Relaxed structures: amorphous Zr56Ti44 oxide

A learned potential made each cell by melting and quenching, and DFT then relaxed it at 0 K.

A cell of the glass, with its volume free (O68Ti15Zr19), relaxed in r2SCAN+rVV10:
102
Lattice="10.6786 0 0 0 10.6786 0 0 0 10.6786" pbc="T T T"
Zr 8.278 3.397 0.035
O 2.587 5.538 0.039
Zr 1.242 0.803 0.11
Zr 9.949 6.143 0.231
O 10.151 10.052 0.31
Ti 4.425 5.625 0.47
O 6.381 8.196 0.634
O 4.234 3.784 0.734
O 2.412 9.91 0.752
Ti 8.575 0.306 0.857
O 4.732 1.208 0.882
O 10.07 1.76 1.014
O 0.766 7.583 0.983
O 3.808 7.355 1.242
O 7.589 1.877 1.35
Ti 2.392 3.436 1.504
O 8.877 4.118 1.934
O 1.934 1.61 1.975
O 0.878 4.201 2.036
O 5.548 5.688 1.993
O 4.936 9.808 2.084
O 9.57 6.507 2.219
O 7.748 10.126 2.214
Zr 5.43 7.803 2.535
Zr 6.036 1.277 2.572
Ti 0.339 7.55 2.74
Zr 2.974 10.446 2.715
Zr 10.28 2.754 2.786
O 6.12 3.114 3.164
O 3.273 3.495 3.178
O 7.323 7.233 3.246
O 1.515 9.03 3.204
Zr 8.326 5.333 3.526
O 1.56 6.45 3.647
Zr 4.94 4.581 3.664
O 9.858 8.61 3.747
O 9.855 0.909 3.792
O 4.324 1.052 4.036
Zr 7.944 9.169 4.033
O 8.747 3.132 4.223
O 4.475 6.709 4.171
O 1.884 0.646 4.329
O 3.616 9.213 4.33
O 6.957 0.634 4.386
O 5.951 8.851 4.402
O 1.041 3.131 4.564
Ti 2.778 2.259 4.707
O 9.873 5.559 4.721
Ti 2.625 7.69 4.658
O 6.602 5.249 4.787
Zr 0.317 10.095 4.841
Ti 8.479 1.495 4.977
Zr 1.019 5.033 5.198
O 3.902 4.005 5.431
Ti 6.005 6.961 5.493
O 8.919 10.059 5.625
Zr 4.932 10.222 5.662
O 7.662 7.737 5.836
O 1.292 8.546 5.799
O 2.464 6.418 5.962
O 0.456 0.548 6.549
O 2.878 2.027 6.499
O 4.864 8.186 6.544
O 8.509 1.883 6.76
O 3.344 10.221 6.912
O 6.593 10.324 6.937
O 5.417 5.852 7.037
Ti 4.71 4.072 7.075
O 0.688 5.269 7.196
Ti 8.052 9.023 7.179
O 5.767 2.661 7.264
Zr 1.108 7.303 7.472
Ti 2.171 0.693 7.569
O 9.799 8.175 7.633
Ti 10.083 1.581 7.86
O 0.648 2.808 7.985
Ti 4.736 7.396 8.218
O 8.799 10.364 8.301
Zr 7.061 1.292 8.382
O 2.977 6.907 8.426
O 6.844 8.032 8.442
O 3.559 3.913 8.515
O 0.408 0.427 8.957
O 1.248 8.841 8.963
O 5.241 0.657 9.051
Zr 1.356 4.43 9.095
Ti 10.116 9.311 9.211
O 2.808 0.981 9.283
O 8.841 2.046 9.282
O 0.696 6.436 9.419
O 4.236 8.697 9.536
O 5.407 6.21 9.714
Zr 4.381 2.39 9.818
O 6.456 2.906 9.781
Ti 7.205 7.195 10.046
O 10.216 4.277 10.12
O 9.001 7.832 10.116
O 7.28 10.609 10.282
Zr 2.386 7.75 10.399
O 1.93 2.873 10.451
O 7.935 5.516 10.502
Zr 5.311 10.012 10.63

A cell of the glass, with its volume free (O68Ti15Zr19), relaxed in r2SCAN+rVV10:
102
Lattice="10.6555 0 0 0 10.6555 0 0 0 10.6555" pbc="T T T"
O 9.7 1.483 0.057
O 7.415 2.528 0.057
O 3.117 3.587 0.276
O 2.203 1.112 0.425
O 6.696 5.682 0.511
O 9.287 4.358 0.594
O 1.378 5.853 0.637
Ti 8.002 0.899 0.987
Ti 0.386 4.225 1.075
Zr 4.123 2.07 1.214
O 10.147 7.663 1.192
Zr 7.338 4.088 1.424
O 6.225 0.635 1.549
Zr 0.471 0.66 1.536
O 2.074 8.71 1.542
Ti 5.557 9.6 1.471
O 3.852 10.582 1.683
O 9.268 10.392 1.832
O 5.452 3.415 1.958
O 7.004 8.561 1.988
O 0.704 2.667 2.127
Zr 1.175 6.996 2.434
O 8.132 2.112 2.486
Zr 8.956 8.467 2.719
O 10.607 5.001 2.84
O 4.673 8.512 2.806
O 3.218 2.832 3.064
Ti 3.021 9.515 3.176
O 1.566 0.188 3.307
O 7.864 4.48 3.32
O 5.175 5.69 3.283
O 2.274 5.559 3.369
Ti 6.035 7.269 3.406
O 7.912 6.899 3.574
Ti 4.653 3.942 3.685
O 10.361 7.323 3.798
Zr 1.337 3.689 3.941
O 2.198 8.067 3.942
Ti 8.033 2.787 4.159
Zr 9.289 5.619 4.446
O 9.064 9.538 4.413
O 3.923 0.052 4.459
O 5.847 2.715 4.452
O 9.826 3.091 4.491
O 3.2 4.24 5.095
O 6.492 10.183 5.054
Ti 2.364 0.797 5.226
O 6.035 7.535 5.159
Zr 2.371 6.455 5.31
O 1.166 2.209 5.461
O 0.62 5.177 5.507
O 8.031 1.484 5.579
Zr 5.512 1.063 5.725
O 8.141 4.229 5.8
Ti 8.179 10.129 5.784
O 3.687 8.016 5.86
O 5.507 5.082 5.971
O 1.802 10.179 6.254
O 3.631 1.77 6.356
Zr 9.941 2.107 6.478
O 9.185 6.594 6.488
Ti 5.112 6.941 6.591
O 1.222 7.395 6.747
O 9.701 0.067 6.863
Zr 4.051 3.855 6.906
O 5.914 2.842 7.137
Ti 6.962 4.535 7.073
O 3.471 5.937 7.056
O 7.608 9.016 7.305
Ti 0.085 5.744 7.354
Zr 2.648 8.788 7.437
O 10.198 3.908 7.571
O 5.939 0.329 7.723
O 6.711 6.354 7.701
Ti 8.376 7.434 8.029
O 4.846 8.331 8.006
O 0.446 1.521 8.331
O 8.571 1.801 8.269
O 2.608 3.644 8.251
O 9.738 8.653 8.75
O 2.831 10.616 8.7
O 7.551 4.055 8.759
O 1.228 5.874 8.781
Ti 6.21 9.349 8.768
Zr 6.477 1.955 8.94
O 4.922 4.755 8.852
Zr 9.696 0.046 8.994
O 9.519 6.221 8.978
Zr 2.199 1.941 9.183
Zr 9.41 3.294 9.42
O 2.142 8.168 9.37
O 7.083 7.85 9.507
Ti 5.831 6.219 9.693
Zr 2.952 5.18 9.753
O 4.696 1.796 9.905
O 7.59 10.649 9.876
Zr 0.267 7.495 9.965
O 0.73 3.44 10.108
O 4.25 6.634 10.399
O 5.004 9.418 10.369
O 0.527 10.005 10.433
Zr 2.829 9.745 10.543

A cell of the glass, with its volume free (O68Ti15Zr19), relaxed in r2SCAN+rVV10:
102
Lattice="10.721 0 0 0 10.721 0 0 0 10.721" pbc="T T T"
Zr 2.061 9.038 0.174
Ti 6.526 4.177 0.385
O 0.891 4.355 0.399
O 8.323 4.148 0.491
Zr 5.093 7.335 0.532
O 9.278 8.647 0.466
Zr 9.238 2.176 0.562
O 3.087 7.28 0.809
O 0.481 1.891 1.024
O 9.047 0.292 1.205
Zr 4.226 0.71 1.168
O 6.175 10.625 1.203
O 3.1 4.648 1.306
O 2.301 10.683 1.318
O 5.666 2.841 1.408
O 10.189 6.066 1.419
Zr 1.53 6.106 1.538
O 5.652 5.375 1.7
O 1.007 8.324 1.97
Zr 9.413 7.753 2.244
O 3.124 2.165 2.312
O 5.654 7.953 2.447
Ti 1.37 1.443 2.512
O 8.607 2.328 2.528
O 7.917 6.518 2.588
Zr 4.395 3.842 2.652
O 8.055 9.346 2.85
Ti 6.213 9.825 2.945
O 4.449 10.535 3.03
Ti 8.778 0.6 3.093
O 10.693 10.713 3.165
Ti 6.335 6.309 3.313
O 1.592 5.73 3.526
O 0.723 2.803 3.567
O 6.969 0.707 3.717
Ti 1.028 9.337 3.751
O 4.49 5.588 3.896
O 10.386 7.967 4.009
O 2.247 0.049 4.146
O 4.984 2.772 4.268
O 7.01 4.553 4.343
O 2.815 8.264 4.303
Ti 3.693 9.811 4.749
Zr 7.052 2.491 4.824
Zr 0.566 4.302 4.816
O 9.076 1.432 4.9
O 5.651 9.394 4.852
O 6.663 6.981 5.021
Zr 3.023 6.253 5.05
O 2.675 4.076 5.31
O 9.498 5.538 5.266
O 8.661 9.435 5.68
O 0.519 9.512 5.747
Ti 3.972 2.785 5.892
Ti 7.717 5.327 5.918
Zr 10.1 7.527 5.946
Ti 7.01 8.629 5.851
O 1.149 6.319 6.105
Ti 9.493 0.335 6.274
O 5.864 1.783 6.265
O 0.024 3.243 6.367
O 3.052 1.468 6.596
O 7.715 3.576 6.599
O 3.398 9.567 6.625
O 8.286 7.222 6.815
O 3.551 6.144 7.029
O 8.223 0.878 7.332
O 6.477 5.75 7.407
O 0.19 0.838 7.524
O 6.204 8.89 7.454
O 4.372 3.387 7.606
Zr 1.4 9.85 7.619
O 0.206 8 7.775
Zr 6.787 2.05 8.116
Ti 0.24 2.838 8.071
Zr 1.746 6.418 8.193
O 0.383 4.927 8.424
Ti 3.527 1.691 8.52
Zr 4.89 5.232 8.46
Zr 4.397 9.35 8.5
O 5.215 0.728 8.632
Zr 7.126 7.378 8.687
O 1.884 2.745 8.844
O 2.539 8.348 8.753
O 8.513 9.165 8.849
O 2.751 0.103 8.873
O 4.87 7.383 8.998
O 9.72 3.085 9.404
O 6.136 3.569 9.39
O 8.869 6.612 9.398
O 3.015 5.129 9.45
Ti 10.009 8.303 9.52
O 0.507 9.708 9.663
O 7.77 1.301 9.93
O 6.158 5.851 10.137
O 0.752 6.965 10.128
Zr 9.969 5.148 10.176
O 3.688 2.218 10.4
O 6.618 8.441 10.437
Ti 2.485 3.708 10.508
Zr 7.781 10.105 10.643
O 4.138 9.485 10.655

A cell of the glass, with its volume free (O68Ti15Zr19), relaxed in r2SCAN+rVV10:
102
Lattice="10.6702 0 0 0 10.6702 0 0 0 10.6702" pbc="T T T"
Zr 9.083 0.133 0.05
Zr 8.513 7.506 0.117
O 5.673 0.248 0.212
O 1.641 7.441 0.181
O 8.019 5.495 0.252
O 5.006 2.639 0.387
Zr 3.338 6.173 0.377
O 7.709 9.387 0.362
Zr 1.228 3.041 0.511
O 3.378 9.728 0.62
O 10.068 1.934 0.839
Zr 1.365 9.357 0.803
Zr 5.475 8.914 0.974
Ti 6.643 1.721 1.236
O 2.416 4.562 1.219
O 6.764 7.335 1.39
O 2.713 1.896 1.546
O 7.323 3.43 1.467
O 4.827 5.134 1.543
O 10.217 4.361 1.554
O 9.834 7.775 1.588
O 3.933 7.527 1.783
O 10.39 10.269 1.869
O 7.954 0.734 1.997
Zr 6.765 5.402 2.058
Zr 4.08 3.358 2.157
O 5.346 1.678 2.799
O 1.606 8.834 2.843
O 4.766 9.649 2.852
Zr 9.717 1.25 3.007
Zr 10.169 8.57 3.345
O 0.505 2.678 3.425
O 5.69 3.968 3.632
Zr 9.955 4.612 3.56
O 8.149 5.483 3.607
Zr 3.33 8.244 3.624
O 8.518 2.743 3.797
O 5.762 6.571 3.782
Ti 4.598 0.359 4.032
O 3.142 3.751 3.967
O 0.08 6.623 3.994
O 2.768 0.912 4.096
O 8.31 8.133 4.095
O 2.951 6.346 4.152
Ti 4.508 5.305 4.406
Ti 1.985 2.471 4.508
O 9.895 10.589 4.509
O 6.439 0.246 4.559
Zr 6.759 2.424 4.735
Ti 7.342 6.886 4.864
O 4.245 9.559 5.337
O 0.287 4.56 5.444
Ti 1.241 6.261 5.54
O 2.005 8.248 5.525
O 4.672 1.77 5.684
O 7.12 3.853 6.004
O 4.962 5.339 6.04
O 6.248 7.937 6.034
Ti 6.471 9.745 6.065
O 9.57 2.408 6.192
O 1.879 2.546 6.352
O 8.276 6.294 6.429
O 8.234 9.362 6.404
O 2.467 5.401 6.542
O 7.264 1.16 6.649
Zr 9.343 0.446 6.678
Ti 3.054 8.973 6.767
Ti 3.543 1.851 7.054
O 0.384 6.846 7.09
O 2.596 0.131 7.303
O 10.533 9.512 7.304
Zr 0.043 3.368 7.361
O 4.066 7.542 7.41
Zr 9.213 7.8 7.468
O 3.926 3.623 7.587
Ti 7.268 4.655 7.556
Ti 3.892 5.594 7.628
O 5.843 9.82 7.829
O 0.204 1.34 8.008
O 6.057 6.003 8.088
Ti 5.846 7.837 8.31
O 8.844 4.167 8.351
O 2.027 8.706 8.46
Ti 1.024 10.437 8.482
Zr 6.69 1.073 8.582
O 6.369 3.235 8.583
O 8.535 0.183 8.666
O 4.552 1.351 8.659
O 7.664 7.921 8.8
O 2.336 5.889 9.01
Ti 1.123 7.176 9.014
Ti 4.581 3.395 9.338
O 9.95 6.964 9.309
O 0.17 3.63 9.574
O 4.47 5.142 9.627
O 2.773 2.76 9.76
O 5.012 7.9 9.929
O 10.508 9.498 9.975
O 1.637 0.429 10.173
O 7.759 1.846 10.273
Zr 3.638 0.932 10.601
Zr 8.933 3.719 10.578
